Relaxed structures from a DFT study of interstitial N in HfO2 (P21/c)

They can include metastable forms and reference structures, such as a clean host or a free molecule. Learned potentials proposed many of the starting structures, and made any amorphous part.

A periodic cell (Hf48NO96, net moment 1 μB), relaxed in HSE06:
145
Lattice="-4.2489 10.3633 -5.2169 4.2489 10.3633 5.2169 11.0918 -5.1816 -5.2374" pbc="T T T"
Hf 7.735 5.397 -8.932
O 6.166 6.511 -7.954
O 6.649 3.835 -7.728
O 6.656 9.025 -7.742
O 8.477 0.866 -7.031
O 3.341 5.983 -7.045
O 8.478 6.039 -7.046
O 8.48 11.227 -7.031
Hf 5.084 4.952 -6.766
Hf 5.071 10.127 -6.736
Hf 7.302 2.372 -6.308
Hf 2.198 7.525 -6.342
Hf 7.324 7.559 -6.337
O 3.999 8.473 -6.187
O 9.024 -1.722 -6.037
O 3.919 3.441 -6.036
O 9.02 3.455 -6.028
O -1.2 8.642 -6.017
O 9.048 8.625 -6.049
O 10.849 -3.922 -5.341
O 5.734 1.251 -5.338
O 10.853 1.261 -5.343
O 0.621 6.435 -5.332
O 5.766 6.413 -5.348
O 10.864 6.434 -5.348
O 0.602 11.613 -5.334
O 5.723 11.614 -5.326
O 10.853 11.614 -5.341
O 6.219 3.917 -5.114
O 1.122 9.098 -5.111
O 6.289 9.076 -5.149
O 2.974 6.842 -4.495
O 8.033 1.734 -4.403
O 8.058 6.893 -4.434
O -2.183 12.095 -4.408
O 8.034 12.07 -4.417
O 2.792 12.294 -4.353
Hf 4.719 7.913 -4.228
Hf 9.759 -2.371 -4.141
Hf 4.654 2.802 -4.135
Hf 9.768 2.798 -4.136
Hf -0.461 7.991 -4.127
Hf 9.766 7.987 -4.15
N 3.755 9.897 -4.139
Hf -0.463 13.185 -4.135
Hf 4.62 13.174 -4.13
Hf 9.759 13.155 -4.147
Hf 6.869 0.213 -3.696
Hf 11.981 0.212 -3.702
Hf 1.765 5.405 -3.705
Hf 6.895 5.38 -3.704
Hf 11.987 5.395 -3.706
Hf 1.731 10.613 -3.723
Hf 6.836 10.565 -3.705
Hf 11.984 10.576 -3.707
Hf 6.87 15.747 -3.714
O 8.607 -0.83 -3.444
O 3.475 4.305 -3.412
O 8.607 4.313 -3.422
O -1.643 9.495 -3.418
O 8.573 9.484 -3.426
O 3.506 14.74 -3.435
O 8.595 14.668 -3.439
O 3.217 9.071 -3.176
O 5.303 1.337 -2.724
O 10.411 1.324 -2.72
O 0.197 6.519 -2.72
O 5.335 6.511 -2.74
O 10.423 6.515 -2.737
O 0.186 11.719 -2.715
O 5.276 11.699 -2.705
O 10.414 11.689 -2.732
O 5.307 16.882 -2.733
O 5.79 -1.338 -2.511
O 10.906 3.839 -2.503
O 0.674 3.854 -2.495
O 5.788 3.852 -2.504
O 0.633 9.039 -2.484
O 5.727 9.041 -2.504
O 10.893 9.028 -2.513
O 0.685 14.218 -2.501
O 5.778 14.201 -2.505
O 7.585 0.831 -1.757
O 2.506 0.871 -1.795
O 7.622 6.046 -1.807
O 2.52 6.097 -1.831
O 12.726 6.056 -1.814
O 2.535 11.213 -1.85
O 7.592 11.221 -1.815
O 2.498 16.417 -1.801
Hf 4.229 -0.223 -1.525
Hf -0.891 4.969 -1.518
Hf 4.217 4.979 -1.534
Hf 9.344 4.963 -1.53
Hf -0.902 10.143 -1.514
Hf 9.323 10.15 -1.542
Hf -0.885 15.328 -1.52
Hf 4.218 15.335 -1.528
Hf 4.251 10.16 -1.432
Hf 1.324 2.382 -1.079
Hf 6.435 2.397 -1.085
Hf 11.545 2.363 -1.087
Hf 1.325 7.571 -1.073
Hf 6.44 7.553 -1.099
Hf 11.552 7.563 -1.096
Hf 1.338 12.727 -1.098
Hf 6.444 12.746 -1.09
Hf 1.329 17.922 -1.075
O 8.173 3.442 -0.834
O 3.033 3.479 -0.805
O 13.266 3.452 -0.812
O 8.151 8.645 -0.815
O 3.056 13.814 -0.816
O 3.018 8.695 -0.725
O 9.985 6.44 -0.126
O 4.867 6.464 -0.124
O 4.875 11.616 -0.09
O 0.238 3.93 0.113
O 10.459 3.92 0.103
O 5.329 3.962 0.091
O 0.235 9.104 0.13
O 5.359 9.115 0.128
O 10.463 9.111 0.1
O 0.255 14.282 0.113
O 5.356 14.283 0.112
O 0.234 19.466 0.119
O 2.07 6.894 0.808
O 7.172 6.92 0.794
O 12.286 6.913 0.802
O 2.088 12.062 0.785
O 7.181 12.086 0.802
O 2.069 17.266 0.812
Hf 3.781 7.989 1.108
Hf 8.9 7.989 1.072
Hf 3.787 13.176 1.093
Hf 6.008 5.407 1.517
Hf 6.019 10.585 1.549
O 2.614 4.316 1.811
O 2.607 9.488 1.838
O 7.729 9.493 1.807
O 2.609 14.671 1.809
O 4.442 6.516 2.504
O 4.441 11.704 2.507
O 4.923 9.032 2.734
Hf 3.348 10.145 3.711

A periodic cell (Hf48NO96, charge +2, net moment 1 μB), relaxed in HSE06:
145
Lattice="-4.2489 10.3633 -5.2169 4.2489 10.3633 5.2169 11.0918 -5.1816 -5.2374" pbc="T T T"
Hf 7.59 5.476 -8.943
O 6.14 6.561 -7.958
O 6.569 3.925 -7.712
O 6.655 9.044 -7.734
O 3.362 6.045 -7.054
O 8.501 6.044 -7.116
O 8.409 0.721 -6.953
O 8.507 11.238 -7.047
Hf 5.095 10.167 -6.759
Hf 5.055 4.959 -6.724
Hf 7.348 2.392 -6.36
Hf 2.257 7.565 -6.374
Hf 7.3 7.563 -6.325
O 9.051 -1.767 -6.081
O 3.948 8.631 -6.059
O 3.889 3.469 -6.02
O 9.026 3.529 -5.996
O 9.018 8.638 -6.038
O -1.17 8.642 -5.941
O 5.743 1.271 -5.356
O 10.846 1.259 -5.367
O 0.648 6.455 -5.353
O 10.826 -3.914 -5.343
O 5.733 6.437 -5.344
O 10.849 6.426 -5.331
O 0.635 11.621 -5.334
O 5.744 11.624 -5.341
O 10.998 11.609 -5.323
O 6.216 3.918 -5.114
O 1.21 9.144 -5.146
O 6.232 9.101 -5.119
O 8.05 6.863 -4.466
O 8.051 1.748 -4.442
O 2.915 6.92 -4.427
O -2.151 11.978 -4.439
O 2.943 12.114 -4.414
O 8.067 12.063 -4.444
Hf 9.738 -2.336 -4.161
Hf 4.669 2.79 -4.152
Hf -0.147 7.965 -4.223
Hf 9.766 2.812 -4.138
O -2.18 7.097 -4.114
Hf 4.659 7.983 -4.14
Hf 9.721 7.966 -4.143
Hf -0.468 13.159 -4.135
Hf 4.668 13.183 -4.142
Hf 9.743 13.175 -4.141
Hf 6.88 0.236 -3.733
Hf 11.992 0.208 -3.712
Hf 1.807 5.359 -3.689
Hf 6.862 5.38 -3.702
Hf 11.991 5.395 -3.695
Hf 1.803 10.63 -3.694
Hf 6.868 10.575 -3.709
Hf 6.863 15.756 -3.724
Hf 11.904 10.441 -3.643
O 8.599 -0.833 -3.45
O 3.494 4.296 -3.407
O 8.589 4.308 -3.408
O -1.861 9.133 -3.384
O 3.48 9.5 -3.424
O 8.587 9.485 -3.415
O 3.471 14.69 -3.401
O 8.571 14.673 -3.443
N -2.495 7.963 -3.139
O 5.305 1.326 -2.737
O 10.437 1.337 -2.737
O 0.231 6.524 -2.741
O 5.298 6.509 -2.729
O 10.42 6.522 -2.731
O 0.166 11.678 -2.72
O 5.301 11.697 -2.732
O 10.415 11.706 -2.747
O 5.303 16.877 -2.733
O 0.603 9.064 -2.554
O 5.794 -1.332 -2.528
O 0.669 3.834 -2.511
O 5.792 3.841 -2.496
O 10.908 3.849 -2.519
O 5.786 9.024 -2.508
O 10.886 9.022 -2.516
O 0.675 14.208 -2.483
O 5.786 14.211 -2.518
O 2.508 0.872 -1.829
O 7.62 0.88 -1.824
O 2.506 6.034 -1.801
O 12.711 6.024 -1.802
O 7.619 6.068 -1.825
O 2.491 11.232 -1.8
O 7.609 11.241 -1.823
O 2.492 16.44 -1.716
Hf 4.23 -0.195 -1.56
Hf -0.893 4.963 -1.521
Hf 4.23 4.959 -1.513
Hf 9.329 4.968 -1.539
Hf 4.229 10.149 -1.532
Hf 9.311 10.164 -1.517
Hf -0.888 15.326 -1.517
Hf 4.222 15.325 -1.543
Hf -0.865 10.199 -1.444
Hf 1.328 2.367 -1.095
Hf 6.452 2.382 -1.097
Hf 11.562 2.374 -1.11
Hf 1.333 7.547 -1.085
Hf 11.545 7.548 -1.088
Hf 6.44 7.554 -1.091
Hf 6.433 12.74 -1.099
Hf 1.338 12.75 -1.075
Hf 1.305 17.988 -1.15
O 13.303 3.433 -0.832
O 3.034 3.452 -0.792
O 8.155 3.477 -0.799
O 3.034 8.644 -0.824
O 8.145 8.656 -0.798
O 3.051 13.813 -0.817
O 4.872 6.438 -0.113
O 9.978 6.437 -0.124
O 4.863 11.634 -0.117
O 0.248 3.922 0.109
O 5.346 3.93 0.125
O 10.479 3.922 0.087
O 0.262 9.112 0.104
O 5.342 9.116 0.1
O 10.468 9.112 0.087
O 0.214 14.251 0.129
O 5.353 14.303 0.095
O 0.252 19.482 0.114
O 2.068 6.897 0.784
O 7.173 6.902 0.814
O 12.279 6.924 0.795
O 2.054 12.115 0.829
O 7.189 12.074 0.781
Hf 3.781 7.986 1.059
Hf 8.901 7.985 1.074
Hf 3.793 13.172 1.076
Hf 6.003 5.397 1.529
Hf 6.012 10.59 1.503
O 2.639 14.761 1.738
O 2.611 4.29 1.818
O 2.623 9.502 1.799
O 7.708 9.472 1.819
O 4.445 6.53 2.496
O 4.44 11.691 2.497
O 4.927 9.028 2.71
Hf 3.338 10.155 3.683

A periodic cell (Hf48NO96, charge +3), relaxed in HSE06:
145
Lattice="-4.2489 10.3633 -5.2169 4.2489 10.3633 5.2169 11.0918 -5.1816 -5.2374" pbc="T T T"
Hf 7.555 5.504 -8.945
O 6.13 6.567 -7.959
O 6.601 3.913 -7.723
O 6.655 9.044 -7.737
O 3.372 6.023 -7.054
O 8.497 6.023 -7.127
O 8.518 11.24 -7.049
O 8.415 0.749 -6.943
Hf 5.1 10.173 -6.759
Hf 5.061 4.947 -6.724
Hf 2.29 7.559 -6.401
Hf 7.315 2.383 -6.312
Hf 7.293 7.566 -6.323
O 9.041 -1.756 -6.082
O 3.971 8.615 -6.072
O 3.896 3.46 -6.021
O 9.033 3.502 -6.02
O 9.016 8.63 -6.041
O -1.183 8.635 -5.883
O 10.845 1.26 -5.37
O 0.668 6.45 -5.381
O 10.813 -3.909 -5.341
O 5.732 1.262 -5.339
O 5.729 6.427 -5.344
O 10.85 6.432 -5.314
O 0.629 11.619 -5.321
O 5.752 11.625 -5.342
O 1.253 9.16 -5.169
O 6.215 3.908 -5.113
O 6.236 9.097 -5.12
O 8.045 6.856 -4.474
O 8.038 1.753 -4.42
O 2.896 6.938 -4.425
O -2.153 11.962 -4.439
O 2.942 12.125 -4.41
O 8.081 12.054 -4.449
Hf -0.052 7.968 -4.276
Hf 9.729 -2.322 -4.163
Hf 4.66 2.787 -4.142
Hf 9.766 2.808 -4.139
Hf 4.658 7.983 -4.138
Hf 9.704 7.957 -4.137
Hf -0.47 13.155 -4.133
Hf 4.674 13.182 -4.148
Hf 9.743 13.17 -4.145
O -2.167 7.085 -3.964
Hf 6.871 0.226 -3.719
Hf 11.995 0.207 -3.713
Hf 1.811 5.352 -3.69
Hf 6.857 5.377 -3.699
Hf 11.992 5.397 -3.687
Hf 1.81 10.648 -3.684
Hf 6.867 10.573 -3.71
Hf 6.868 15.747 -3.732
Hf 11.874 10.396 -3.614
O 8.597 -0.825 -3.45
O 3.493 4.298 -3.409
O 8.595 4.314 -3.423
O 3.48 9.507 -3.428
O 8.588 9.485 -3.411
O 3.474 14.689 -3.407
O 8.592 14.673 -3.449
O -1.837 9.024 -3.349
N -2.472 7.961 -3.141
O 0.226 6.538 -2.759
O 5.292 1.319 -2.723
O 10.443 1.337 -2.738
O 5.292 6.507 -2.731
O 10.419 6.521 -2.726
O 0.159 11.687 -2.7
O 5.301 11.697 -2.734
O 10.421 11.707 -2.737
O 5.318 16.872 -2.745
O 0.58 9.085 -2.567
O 5.788 -1.336 -2.531
O 0.662 3.838 -2.514
O 5.788 3.837 -2.496
O 10.911 3.847 -2.521
O 5.784 9.024 -2.514
O 10.872 9.013 -2.499
O 0.679 14.216 -2.478
O 5.792 14.208 -2.525
O 2.503 0.865 -1.826
O 7.611 0.869 -1.811
O 2.496 6.03 -1.801
O 12.709 6.02 -1.793
O 7.618 6.068 -1.832
O 2.491 11.24 -1.794
O 7.605 11.242 -1.823
O 2.509 16.464 -1.732
Hf 4.228 -0.187 -1.564
Hf 4.226 15.322 -1.559
Hf -0.891 4.965 -1.516
Hf 4.225 4.959 -1.511
Hf 9.328 4.966 -1.545
Hf 4.232 10.153 -1.535
Hf 9.292 10.158 -1.506
Hf -0.888 15.319 -1.518
Hf -0.856 10.226 -1.409
Hf 1.295 17.995 -1.209
Hf 1.327 2.368 -1.096
Hf 6.451 2.383 -1.092
Hf 11.568 2.374 -1.114
Hf 1.327 7.549 -1.091
Hf 11.538 7.542 -1.077
Hf 6.434 7.551 -1.095
Hf 6.43 12.741 -1.1
Hf 1.343 12.761 -1.068
O 3.029 3.448 -0.79
O 13.331 3.42 -0.836
O 8.159 3.473 -0.806
O 3.026 8.647 -0.833
O 8.135 8.657 -0.791
O 3.048 13.826 -0.814
O 4.867 6.438 -0.117
O 9.977 6.429 -0.124
O 4.859 11.639 -0.116
O -0.014 16.797 -0.071
O 0.247 3.922 0.107
O 5.341 3.927 0.125
O 10.49 3.917 0.082
O 0.26 9.118 0.105
O 5.337 9.119 0.091
O 10.46 9.107 0.092
O 0.196 14.244 0.136
O 5.354 14.304 0.091
O 0.294 19.476 0.126
O 2.063 6.9 0.776
O 7.169 6.895 0.805
O 12.277 6.928 0.803
O 2.05 12.128 0.839
O 7.188 12.069 0.783
Hf 3.771 7.989 1.043
Hf 8.896 7.977 1.075
Hf 3.793 13.177 1.075
Hf 6.003 5.392 1.52
Hf 6.007 10.591 1.498
O 2.634 14.785 1.736
O 2.613 4.286 1.824
O 7.69 9.45 1.842
O 2.622 9.507 1.797
O 4.441 6.533 2.488
O 4.44 11.694 2.497
O 4.918 9.035 2.691
Hf 3.335 10.162 3.677

A periodic cell (Hf48NO96, charge -3), relaxed in HSE06:
145
Lattice="-4.2489 10.3633 -5.2169 4.2489 10.3633 5.2169 11.0918 -5.1816 -5.2374" pbc="T T T"
Hf 7.736 5.48 -8.982
O 6.161 6.475 -7.968
O 6.652 3.846 -7.752
N 8.874 6.814 -7.757
O 6.635 9.019 -7.743
O 8.466 0.827 -7.024
O 3.363 6.061 -7.039
O 8.494 11.261 -7.05
Hf 5.122 4.986 -6.748
Hf 9.856 5.183 -6.727
Hf 5.09 10.131 -6.748
Hf 7.336 2.396 -6.317
Hf 7.469 7.478 -6.327
Hf 2.182 7.563 -6.296
O 9.142 3.289 -6.086
O 9.019 -1.715 -6.019
O 3.885 3.507 -6.027
O -1.248 8.714 -5.983
O 3.884 8.655 -6.027
O 9.015 8.766 -5.906
O 8.033 5.527 -5.84
O 10.834 -3.882 -5.386
O 5.678 6.471 -5.357
O 5.747 11.638 -5.357
O 10.854 11.643 -5.351
O 10.87 1.216 -5.344
O 5.75 1.254 -5.333
O 0.607 6.447 -5.328
O 10.815 6.5 -5.312
O 0.635 11.588 -5.316
O 6.171 3.877 -5.123
O 1.089 9.088 -5.102
O 6.199 9.152 -5.135
O 8.047 1.721 -4.417
O 2.941 6.891 -4.427
O 2.958 12.061 -4.423
O 8.049 12.112 -4.431
Hf 9.797 2.786 -4.168
O 7.924 7.23 -4.156
Hf 4.709 7.96 -4.158
Hf 9.78 -2.369 -4.134
Hf 4.649 2.815 -4.138
Hf -0.479 8.038 -4.079
Hf 9.765 8.05 -4.074
Hf 4.644 13.162 -4.15
Hf 9.779 13.19 -4.149
Hf 7.001 5.432 -3.862
Hf -0.814 12.895 -3.93
Hf 6.872 0.225 -3.685
Hf 11.994 0.202 -3.708
Hf 1.756 5.422 -3.689
Hf 11.969 5.392 -3.717
Hf 1.774 10.548 -3.685
Hf 6.889 10.579 -3.728
Hf 11.99 10.595 -3.706
Hf 6.877 15.76 -3.693
O 8.575 -0.883 -3.422
O 3.412 4.248 -3.37
O 8.648 4.299 -3.439
O 3.5 9.464 -3.412
O 8.672 9.642 -3.409
O 3.459 14.659 -3.41
O 8.584 14.672 -3.421
O -1.745 9.443 -3.312
O 5.329 11.697 -2.754
O 5.301 1.327 -2.731
O 10.428 1.326 -2.742
O 0.162 6.511 -2.722
O 5.317 6.491 -2.748
O 10.424 6.518 -2.712
O 0.312 11.64 -2.681
O 10.439 11.72 -2.728
O 5.296 16.881 -2.729
O 5.752 -1.328 -2.486
O 5.763 3.827 -2.524
O 10.919 3.848 -2.489
O 0.648 3.857 -2.537
O 0.678 9.017 -2.522
O 5.826 9.021 -2.526
O 10.905 9.034 -2.471
O 5.773 14.225 -2.513
O 0.651 14.2 -2.445
O 2.593 0.982 -2.071
O 7.611 0.872 -1.812
O 7.624 5.991 -1.835
O 2.484 6.068 -1.813
O 12.739 6.066 -1.828
O 7.616 11.246 -1.819
O 2.573 11.254 -1.808
O 2.505 16.437 -1.822
Hf 4.239 10.124 -1.555
Hf 4.197 -0.187 -1.536
Hf 4.206 4.911 -1.498
Hf 9.331 4.947 -1.53
Hf -0.893 4.956 -1.519
Hf 9.332 10.172 -1.508
Hf -0.879 15.334 -1.499
Hf 4.208 15.344 -1.534
Hf 1.341 2.349 -1.204
Hf 6.396 2.39 -1.062
Hf 11.557 2.377 -1.104
Hf 6.45 7.493 -1.15
Hf 1.284 7.604 -1.1
Hf 11.555 7.55 -1.081
Hf 1.326 12.718 -1.089
Hf 6.45 12.753 -1.119
Hf 1.33 17.933 -1.096
O 8.164 3.442 -0.815
O 13.259 3.485 -0.819
O 8.166 8.618 -0.845
O 3.031 8.651 -0.81
O 3.036 13.839 -0.805
O 2.98 3.47 -0.708
O 4.881 11.622 -0.15
O 4.851 6.432 -0.134
O 9.992 6.427 -0.117
O 0.265 3.889 0.11
O 5.392 3.932 0.076
O 10.467 3.928 0.11
O 5.356 9.078 0.061
O 10.456 9.095 0.128
O 0.273 14.314 0.148
O 5.348 14.296 0.096
O 0.221 19.475 0.064
O 0.267 9.106 0.167
O 2.211 1.27 0.288
O 7.214 12.047 0.696
O 7.177 6.846 0.754
O 2.069 6.902 0.801
O 12.303 6.896 0.793
O 2.077 12.063 0.791
O 2.07 17.265 0.798
Hf 3.783 7.976 1.058
Hf 8.876 7.965 1.065
Hf 3.779 13.179 1.055
Hf 6.016 10.574 1.435
Hf 5.958 5.337 1.494
O 2.593 4.302 1.845
O 7.699 9.438 1.78
O 2.613 9.49 1.805
O 2.599 14.66 1.81
O 4.442 11.683 2.442
O 4.44 6.517 2.482
O 4.934 9.035 2.69
Hf 3.354 10.141 3.674

A periodic cell (Hf48NO96, charge -2, net moment 1 μB), relaxed in HSE06:
145
Lattice="-4.2489 10.3633 -5.2169 4.2489 10.3633 5.2169 11.0918 -5.1816 -5.2374" pbc="T T T"
Hf 7.715 5.464 -8.978
O 6.131 6.472 -7.967
O 6.656 3.846 -7.754
O 6.641 9.007 -7.726
N 8.763 6.62 -7.542
O 8.495 11.25 -7.051
O 8.454 0.817 -7.02
O 3.357 6.048 -7.025
Hf 5.121 4.981 -6.745
Hf 5.095 10.133 -6.747
Hf 7.328 2.394 -6.32
Hf 7.388 7.511 -6.252
Hf 2.188 7.557 -6.298
O 9.149 3.263 -6.096
O 9.029 -1.729 -6.025
O 3.893 3.477 -6.035
O -1.231 8.681 -5.999
O 3.888 8.657 -6.029
O 9.003 8.754 -5.913
O 8.025 5.516 -5.841
O 10.855 -3.908 -5.375
O 0.635 11.612 -5.354
O 5.739 11.638 -5.351
O 10.848 11.63 -5.352
O 10.875 1.217 -5.338
O 5.745 1.255 -5.334
O 0.608 6.444 -5.329
O 5.662 6.476 -5.338
O 10.827 6.481 -5.321
O 6.17 3.878 -5.122
O 1.085 9.105 -5.102
O 6.189 9.156 -5.119
O -2.084 11.97 -4.638
O 8.041 1.727 -4.413
O 2.921 6.92 -4.418
O 2.935 12.077 -4.424
O 8.04 12.113 -4.422
Hf 9.796 2.777 -4.158
Hf 9.774 -2.376 -4.128
Hf 4.649 2.82 -4.137
O 7.907 7.236 -4.135
Hf -0.484 8.03 -4.09
Hf 4.68 7.978 -4.144
Hf 9.76 8.044 -4.084
Hf -0.479 13.142 -4.136
Hf 4.643 13.162 -4.144
Hf 9.773 13.184 -4.147
Hf 7.001 5.424 -3.853
Hf 6.874 0.221 -3.702
Hf 11.997 0.196 -3.71
Hf 1.748 5.424 -3.696
Hf 11.97 5.395 -3.717
Hf 1.754 10.562 -3.676
Hf 6.884 10.586 -3.709
Hf 11.988 10.586 -3.708
Hf 6.877 15.756 -3.69
O 8.587 -0.876 -3.426
O 3.453 4.314 -3.425
O 8.649 4.299 -3.439
O -1.729 9.458 -3.363
O 3.481 9.483 -3.405
O 8.667 9.643 -3.413
O 3.468 14.674 -3.419
O 8.585 14.671 -3.418
O 5.303 1.326 -2.738
O 10.431 1.318 -2.738
O 0.167 6.525 -2.716
O 5.32 6.509 -2.747
O 10.42 6.514 -2.716
O 0.262 11.71 -2.735
O 5.315 11.701 -2.739
O 10.436 11.719 -2.728
O 5.298 16.881 -2.728
O 5.774 -1.336 -2.497
O 5.783 3.837 -2.519
O 10.918 3.842 -2.488
O 0.663 3.864 -2.517
O 0.644 9.049 -2.496
O 5.808 9.032 -2.513
O 10.906 9.027 -2.488
O 0.67 14.222 -2.483
O 5.772 14.218 -2.504
O 2.526 0.892 -1.9
O 7.616 0.87 -1.819
O 7.615 5.986 -1.818
O 2.497 6.086 -1.826
O 12.737 6.058 -1.826
O 2.534 11.245 -1.802
O 7.602 11.234 -1.79
O 2.506 16.435 -1.823
Hf 4.234 4.982 -1.562
Hf 4.216 -0.212 -1.538
Hf -0.898 4.958 -1.516
Hf 9.336 4.954 -1.529
Hf 4.23 10.137 -1.539
Hf 9.337 10.175 -1.515
Hf -1.159 10.274 -1.486
Hf -0.89 15.326 -1.504
Hf 4.213 15.337 -1.528
Hf 1.344 2.378 -1.146
Hf 6.435 2.375 -1.103
Hf 11.557 2.376 -1.1
Hf 6.467 7.52 -1.147
Hf 11.558 7.549 -1.087
Hf 1.287 7.6 -1.094
Hf 1.313 12.722 -1.091
Hf 6.443 12.753 -1.096
Hf 1.322 17.931 -1.089
O 8.162 3.445 -0.816
O 3.039 3.497 -0.82
O 13.262 3.478 -0.819
O 8.182 8.62 -0.846
O 3.033 8.651 -0.807
O 3.034 13.833 -0.809
O 4.882 6.435 -0.135
O 9.992 6.432 -0.117
O 4.873 11.621 -0.13
O 0.256 3.899 0.114
O 5.343 3.913 0.115
O 10.462 3.928 0.112
O 5.359 9.094 0.081
O 10.47 9.101 0.115
O 0.269 14.306 0.127
O 5.344 14.297 0.103
O 0.226 19.464 0.068
O 0.258 9.104 0.164
O 2.078 6.889 0.795
O 7.189 6.886 0.768
O 12.298 6.898 0.796
O 2.073 12.069 0.794
O 7.181 12.084 0.776
O 2.067 17.261 0.801
Hf 3.784 7.983 1.061
Hf 8.9 7.977 1.067
Hf 3.779 13.174 1.066
Hf 5.999 5.394 1.51
Hf 6.009 10.574 1.481
O 2.604 4.276 1.826
O 2.615 9.49 1.803
O 7.723 9.474 1.779
O 2.607 14.667 1.808
O 4.443 6.522 2.483
O 4.443 11.699 2.469
O 4.93 9.032 2.696
Hf 3.356 10.142 3.676

A periodic cell (Hf48NO96, charge -1), relaxed in HSE06:
145
Lattice="-4.2489 10.3633 -5.2169 4.2489 10.3633 5.2169 11.0918 -5.1816 -5.2374" pbc="T T T"
Hf 7.736 5.372 -8.889
O 6.129 6.504 -7.92
O 6.626 3.826 -7.717
O 6.661 9.036 -7.74
O 8.483 0.886 -7.054
O 3.353 6.05 -7.028
O 8.468 5.989 -6.991
O 8.468 11.229 -7.024
Hf 5.091 10.14 -6.762
Hf 5.079 4.974 -6.749
Hf 7.309 2.371 -6.314
Hf 7.315 7.544 -6.343
Hf 2.184 7.559 -6.304
O 9.04 8.623 -6.077
O 9.004 -1.711 -6.038
O 3.904 3.466 -6.034
O 9.008 3.464 -5.98
O 3.905 8.644 -6.026
O -1.228 8.695 -5.996
O 5.746 1.253 -5.357
O 10.853 1.298 -5.36
O 0.695 11.615 -5.361
O 10.852 11.629 -5.352
O 10.806 -3.928 -5.343
O 0.628 6.429 -5.34
O 5.738 6.437 -5.331
O 10.855 6.443 -5.343
O 5.738 11.617 -5.346
O 6.211 3.924 -5.107
O 1.098 9.101 -5.101
O 6.225 9.1 -5.132
N -1.892 11.606 -4.7
O 8.052 1.706 -4.425
O 2.937 6.894 -4.42
O 8.044 6.909 -4.434
O 2.96 12.082 -4.421
O 8.041 12.088 -4.43
Hf 9.795 -2.377 -4.154
Hf 9.767 7.983 -4.159
Hf 4.65 2.802 -4.148
Hf 9.767 2.804 -4.141
Hf -0.467 7.986 -4.127
Hf 4.653 7.983 -4.147
Hf -0.521 13.146 -4.137
Hf 4.658 13.177 -4.142
Hf 9.76 13.169 -4.147
O -2.652 12.64 -3.959
Hf 6.879 0.207 -3.707
Hf 12.005 0.23 -3.725
Hf 1.755 5.382 -3.694
Hf 6.871 5.4 -3.703
Hf 11.989 5.406 -3.713
Hf 1.762 10.588 -3.708
Hf 6.873 10.575 -3.72
Hf 11.986 10.578 -3.719
Hf 6.877 15.771 -3.707
O 8.588 -0.887 -3.417
O 3.469 4.289 -3.401
O 8.583 4.308 -3.412
O 3.48 9.492 -3.423
O 8.594 9.495 -3.447
O 3.469 14.67 -3.416
O 8.584 14.677 -3.427
O -1.701 9.327 -3.285
O 5.326 1.337 -2.752
O 10.424 1.331 -2.739
O 0.197 6.515 -2.728
O 5.301 6.514 -2.723
O 10.416 6.518 -2.742
O 0.192 11.685 -2.713
O 5.312 11.698 -2.736
O 10.417 11.688 -2.748
O 5.304 16.886 -2.734
O 5.777 -1.327 -2.498
O 0.673 3.848 -2.517
O 10.899 3.849 -2.513
O 5.782 3.852 -2.495
O 0.69 9.032 -2.498
O 5.79 9.028 -2.517
O 10.893 9.026 -2.512
O 0.687 14.207 -2.479
O 5.783 14.217 -2.512
O 2.576 0.955 -1.967
O 7.629 0.873 -1.822
O 12.72 6.049 -1.821
O 2.505 6.058 -1.808
O 7.619 6.058 -1.824
O 2.514 11.246 -1.818
O 7.621 11.233 -1.842
O 2.516 16.437 -1.828
Hf 4.212 -0.197 -1.544
Hf -0.887 4.97 -1.53
Hf 4.211 4.953 -1.512
Hf 9.337 4.972 -1.538
Hf -0.89 10.118 -1.508
Hf 4.222 10.149 -1.54
Hf 9.333 10.146 -1.546
Hf -0.889 15.344 -1.53
Hf 4.216 15.329 -1.532
Hf 6.453 2.377 -1.097
Hf 11.55 2.376 -1.103
Hf 1.332 7.565 -1.092
Hf 6.434 7.552 -1.096
Hf 11.558 7.563 -1.096
Hf 1.327 12.739 -1.087
Hf 6.444 12.737 -1.11
Hf 1.329 17.929 -1.087
Hf 1.337 2.323 -1.02
O 2.997 3.496 -0.765
O 8.165 3.474 -0.805
O 13.266 3.459 -0.824
O 8.152 8.643 -0.823
O 3.05 8.653 -0.809
O 3.044 13.835 -0.796
O 4.865 6.433 -0.114
O 9.987 6.438 -0.127
O 4.873 11.622 -0.123
O 5.337 3.909 0.114
O 10.474 3.93 0.098
O 0.176 4.01 0.074
O 0.242 9.12 0.114
O 5.356 9.099 0.092
O 10.458 9.104 0.102
O 0.239 14.29 0.119
O 5.362 14.281 0.1
O 0.226 19.463 0.119
O 7.21 12.057 0.729
O 7.183 6.882 0.778
O 12.297 6.912 0.793
O 2.055 6.95 0.809
O 2.076 12.082 0.803
O 2.091 17.221 0.763
Hf 3.792 8 1.084
Hf 8.892 7.982 1.071
Hf 3.797 13.174 1.095
Hf 5.991 5.385 1.519
Hf 6.011 10.594 1.498
O 2.715 4.478 1.769
O 2.615 9.501 1.804
O 7.713 9.463 1.795
O 2.599 14.659 1.812
O 4.46 6.545 2.503
O 4.44 11.69 2.505
O 4.927 9.047 2.718
Hf 3.353 10.149 3.697
